Computed properties of Sc4AsTe4 (C2/m)

The starting structure is a guess, made by putting other elements into another crystal's structure, and relaxing or resizing it with learned potentials.

How was it computed?
We optimised the atoms and lattice with plane-wave r2SCAN in our DFT code, keeping the symmetry. For comparison we relaxed it with the hybrid HSE06 (our DFT code), PBEsol (our DFT code) and the machine-learned potential PET-OMAD-S.

Computing times, on virtual CPUs of a shared AMD EPYC server
Method | k-points | One run
r2SCAN (our DFT code) | 8×8×8 | 1.7 min on 2 CPUs
PBEsol (our DFT code) | 8×8×8 | 2.5 min on 1 CPU
TPSS (VASP) | 8×8×8 | not given
MS1 (VASP) | 8×8×8 | not given
HSE06 (our DFT code) | 8×8×8 | 67 s on 16 CPUs
HSEsol (our DFT code) | 8×8×8 | 71 s on 16 CPUs
PET-OMAD-S | n/a | under 1 s on 1 CPU
One run is the wall time to compute the 9-atom cell from scratch, at fixed geometry with those k-points, plus any analysis of its bands, orbitals and charges, which differs between methods.

HSE06 tends to make a metal's bands too wide and its moments too large, so a GGA is often nearer to measurement. The density of states is a broadened average over interpolated bands, and can be 20% or more from the value at the Fermi level itself.

Where are the atoms?
The crystal is monoclinic, C2/m (No. 12), with a = 13.586 Å, b = 4.058 Å, c = 10.037 Å, β = 120.2°. Its sites are Sc 4i (0.1922, 0, 0.2900), 4i (0.4106, 0, 0.0920); As 2a (0, 0, 0); Te 4i (0.1951, 0, 0.7992), 4i (0.3996, 0, 0.5978).

What is known of its stability?
At 0 K, PBEsol finds no imaginary vibration at the zone centre.

What does the calculation predict?
Formation energy (eV/atom): r2SCAN gives −1.495, HSE06 gives −1.489, PBEsol gives −1.306, PET-OMAD-S gives −1.308
Volume per atom (Å³): r2SCAN gives 26.56, HSE06 gives 26.24, PBEsol gives 25.21, PET-OMAD-S gives 25.36
Bulk modulus (GPa): r2SCAN gives 52, PBEsol gives 54, PET-OMAD-S gives 51
Density of states at E_F (states/eV per atom): r2SCAN gives 0.33, HSE06 gives 0.26, PBEsol gives 0.31
Shear modulus (GPa): r2SCAN gives 37, PBEsol gives 38, PET-OMAD-S gives 36
Debye temperature from elasticity (K): r2SCAN gives 292, PBEsol gives 292, PET-OMAD-S gives 286

It has no band gap in r2SCAN, and the states at the Fermi level are mainly Sc d. It has none in HSE06 or HSEsol either.